Relaxed structures: Fm-3m Pt(111) on R-3m RbYS2(10-14)

16 cells of Pt(111) on 3 of RbYS2(10-14), with [2-1-1] along [3-2-1-1]; the film is strained by +1.9% and −0.7% in the plane and −0.6% along its normal. The learned potential PET-MAD placed the film on the substrate, for up to three pairs of terminations. DFT then relaxed up to 6 Å on each side of the interface, with the rest of the substrate held and the rest of the film rigid, and the same atoms of each slab alone.

The interface (Pt96Rb21S42Y21), relaxed in r2SCAN+rVV10:
180
Lattice="4.0475 8.9362 0 -8.095 8.9362 0 0 0 46.08" pbc="T T F"
Rb -4.042 6.787 6.995
Rb 0.006 6.787 6.995
S -6.069 9.468 7.036
S -2.022 9.468 7.036
S 2.026 9.468 7.036
Rb -4.042 15.723 6.995
Y 0 2.256 7.471
S -2.022 4.167 7.46
Y -4.048 11.192 7.471
Y 0 11.192 7.471
S -6.07 13.103 7.46
S -2.022 13.103 7.46
S 0 2.355 10.11
S -4.047 11.291 10.11
S 0 11.291 10.11
Y -2.024 4.265 10.219
Rb -6.069 8.656 10.211
Rb -2.022 8.656 10.211
Rb 2.026 8.656 10.211
Y -6.072 13.201 10.219
Y -2.024 13.201 10.219
S -4.048 6.103 10.432
S 0 6.103 10.432
S -4.048 15.039 10.432
S -2.024 4.202 13
S -6.071 13.138 13
S -2.024 13.138 13
Rb 0 1.603 13.223
Y -4.047 6.071 13.223
Y 0 6.071 13.223
Rb -4.047 10.54 13.223
Rb 0 10.54 13.223
Y -4.048 15.008 13.223
S -6.071 7.941 13.447
S -2.024 7.941 13.447
S 2.024 7.941 13.447
S -4.048 6.035 15.987
S 0 6.035 15.987
S -4.047 14.971 15.987
Rb -2.024 3.437 16.211
Y -6.071 7.905 16.211
Y -2.024 7.905 16.211
Y 2.024 7.905 16.211
Rb -6.071 12.373 16.211
Rb -2.024 12.373 16.211
S 0 0.838 16.435
S -4.047 9.774 16.435
S 0 9.774 16.435
S -6.071 7.868 18.975
S -2.024 7.868 18.975
S 2.024 7.868 18.975
Y 0 0.802 19.198
Rb -4.048 5.27 19.198
Rb 0 5.27 19.198
Y -4.047 9.738 19.198
Y 0 9.738 19.198
Rb -4.047 14.206 19.198
S -2.024 2.671 19.422
S -6.071 11.607 19.422
S -2.024 11.607 19.422
S -0.015 0.759 21.924
S -4.038 9.686 21.916
S 0.006 9.703 21.943
Y -6.071 11.573 22.15
Y -2.017 2.628 22.188
Rb -2.018 7.075 22.183
Rb 2.029 7.079 22.194
Y -2.032 11.547 22.201
Rb -6.072 7.095 22.279
S -0.008 4.492 22.408
S -4.013 13.425 22.445
S -0.019 13.403 22.482
S -6.083 11.402 24.809
Rb -4.029 8.868 24.994
Rb 0.033 8.853 25.034
Rb -4.025 17.819 25.024
S -1.985 2.501 25.056
S -2.038 11.434 25.078
Y 0.053 4.33 25.209
Y -4.121 13.199 25.227
S -1.976 6.213 25.296
S 2.124 6.259 25.349
Y 0.08 13.297 25.27
S -1.955 15.201 25.773
Pt -1.948 2.93 27.545
Pt -2.675 11.318 27.524
Pt -2.124 5.814 27.608
Pt 2.591 6.318 27.665
Pt -2.943 14.134 27.715
Pt -4.675 6.88 27.75
Pt -5.26 12.42 27.799
Pt 0.61 1.859 27.863
Pt 0.36 4.639 27.919
Pt 0.105 7.457 27.938
Pt -2.421 8.585 27.899
Pt 2.36 9.111 27.919
Pt -4.968 9.685 27.917
Pt -0.147 10.222 27.929
Pt -0.453 12.972 27.934
Pt -7.253 8.055 27.96
Pt -3.572 12.673 29.947
Pt -2.813 4.284 29.977
Pt -3.151 7.037 30.023
Pt -0.338 3.153 30.085
Pt 1.959 4.837 30.11
Pt -0.62 5.959 30.109
Pt 1.715 7.616 30.132
Pt -3.323 9.922 30.092
Pt 1.469 10.463 30.127
Pt -1.095 11.537 30.141
Pt -1.358 14.35 30.113
Pt -3.903 15.41 30.058
Pt -0.043 0.366 30.175
Pt -5.606 8.197 30.151
Pt -0.816 8.748 30.173
Pt -5.883 11.001 30.168
Pt -0.979 1.688 32.34
Pt -1.264 4.47 32.307
Pt -3.768 5.592 32.312
Pt 1.018 6.149 32.343
Pt -1.517 7.261 32.334
Pt 3.313 7.798 32.344
Pt -4.001 8.394 32.336
Pt -4.255 11.204 32.318
Pt 0.537 11.762 32.342
Pt -2.014 12.862 32.33
Pt -4.528 13.952 32.315
Pt -2.259 15.648 32.342
Pt 1.275 3.366 32.361
Pt 0.796 8.953 32.366
Pt -6.533 9.502 32.378
Pt -1.738 10.07 32.353
Pt 0.623 1.875 34.561
Pt -1.907 2.992 34.561
Pt 0.37 4.667 34.561
Pt -2.159 5.784 34.561
Pt 2.647 6.343 34.561
Pt -4.689 6.901 34.561
Pt 0.117 7.46 34.561
Pt -7.219 8.018 34.561
Pt -2.412 8.577 34.561
Pt 2.394 9.135 34.561
Pt -4.942 9.694 34.561
Pt -0.136 10.252 34.561
Pt -2.665 11.369 34.561
Pt -5.195 12.486 34.561
Pt -0.389 13.045 34.561
Pt -2.918 14.162 34.561
Pt -0.05 0.394 36.793
Pt -0.303 3.187 36.793
Pt -2.833 4.304 36.793
Pt 1.974 4.863 36.793
Pt -0.556 5.98 36.793
Pt -3.086 7.097 36.793
Pt 1.721 7.655 36.793
Pt -5.615 8.214 36.793
Pt -0.809 8.772 36.793
Pt -3.339 9.889 36.793
Pt 1.468 10.448 36.793
Pt -5.868 11.006 36.793
Pt -1.062 11.565 36.793
Pt -3.592 12.682 36.793
Pt -1.315 14.357 36.793
Pt -3.845 15.474 36.793
Pt -0.978 1.707 39.066
Pt 1.299 3.383 39.066
Pt -1.231 4.5 39.066
Pt -3.761 5.617 39.066
Pt 1.046 6.176 39.066
Pt -1.484 7.293 39.066
Pt 3.322 7.851 39.066
Pt -4.014 8.41 39.066
Pt 0.793 8.968 39.066
Pt -6.543 9.527 39.066
Pt -1.737 10.085 39.066
Pt -4.267 11.202 39.066
Pt 0.54 11.761 39.066
Pt -1.99 12.878 39.066
Pt -4.52 13.995 39.066
Pt -2.243 15.67 39.066

The strained slab of Fm-3m Pt(111) alone (Pt96), relaxed in r2SCAN+rVV10:
96
Lattice="4.0475 8.9362 0 -8.095 8.9362 0 0 0 25.6" pbc="T T F"
Pt 0.641 1.836 7.212
Pt -1.888 2.953 7.212
Pt 0.388 4.628 7.212
Pt -2.141 5.746 7.212
Pt 2.665 6.304 7.212
Pt -4.671 6.862 7.211
Pt 0.135 7.421 7.212
Pt -7.201 7.98 7.212
Pt -2.394 8.538 7.211
Pt 2.412 9.097 7.212
Pt -4.924 9.655 7.212
Pt -0.118 10.214 7.212
Pt -2.647 11.331 7.212
Pt -5.177 12.448 7.212
Pt -0.37 13.007 7.212
Pt -2.9 14.123 7.212
Pt -0.035 0.364 9.475
Pt -0.288 3.157 9.475
Pt -2.817 4.275 9.475
Pt 1.989 4.832 9.475
Pt -0.541 5.949 9.475
Pt -3.07 7.068 9.475
Pt 1.736 7.624 9.475
Pt -5.599 8.184 9.475
Pt -0.793 8.742 9.475
Pt -3.322 9.86 9.475
Pt 1.483 10.418 9.475
Pt -5.852 10.976 9.475
Pt -1.046 11.536 9.475
Pt -3.575 12.652 9.475
Pt -1.299 14.329 9.475
Pt -3.829 15.444 9.475
Pt -0.969 1.67 11.7
Pt 1.307 3.346 11.699
Pt -1.223 4.463 11.699
Pt -3.752 5.581 11.699
Pt 1.054 6.138 11.699
Pt -1.475 7.256 11.699
Pt 3.331 7.814 11.699
Pt -4.005 8.374 11.699
Pt 0.801 8.931 11.699
Pt -6.535 9.49 11.699
Pt -1.728 10.049 11.699
Pt -4.258 11.166 11.699
Pt 0.549 11.724 11.699
Pt -1.981 12.842 11.699
Pt -4.511 13.958 11.699
Pt -2.234 15.634 11.699
Pt 0.627 1.867 13.916
Pt -1.903 2.984 13.916
Pt 0.374 4.659 13.916
Pt -2.156 5.776 13.916
Pt 2.651 6.335 13.916
Pt -4.685 6.893 13.916
Pt 0.121 7.452 13.916
Pt -7.215 8.01 13.916
Pt -2.409 8.569 13.916
Pt 2.398 9.127 13.916
Pt -4.938 9.686 13.916
Pt -0.132 10.245 13.916
Pt -2.662 11.361 13.916
Pt -5.191 12.479 13.916
Pt -0.385 13.037 13.916
Pt -2.915 14.154 13.916
Pt -0.046 0.387 16.149
Pt -0.299 3.179 16.149
Pt -2.829 4.296 16.149
Pt 1.977 4.855 16.149
Pt -0.552 5.972 16.149
Pt -3.082 7.089 16.149
Pt 1.724 7.647 16.149
Pt -5.612 8.206 16.149
Pt -0.805 8.764 16.149
Pt -3.335 9.882 16.149
Pt 1.471 10.44 16.149
Pt -5.865 10.998 16.149
Pt -1.058 11.557 16.149
Pt -3.588 12.674 16.149
Pt -1.311 14.35 16.149
Pt -3.841 15.467 16.149
Pt -0.974 1.7 18.422
Pt 1.302 3.375 18.422
Pt -1.227 4.492 18.422
Pt -3.757 5.609 18.422
Pt 1.049 6.168 18.422
Pt -1.48 7.285 18.422
Pt 3.326 7.843 18.422
Pt -4.01 8.402 18.422
Pt 0.796 8.96 18.422
Pt -6.54 9.519 18.422
Pt -1.733 10.077 18.422
Pt -4.263 11.194 18.422
Pt 0.543 11.753 18.422
Pt -1.986 12.87 18.422
Pt -4.516 13.987 18.422
Pt -2.239 15.663 18.422
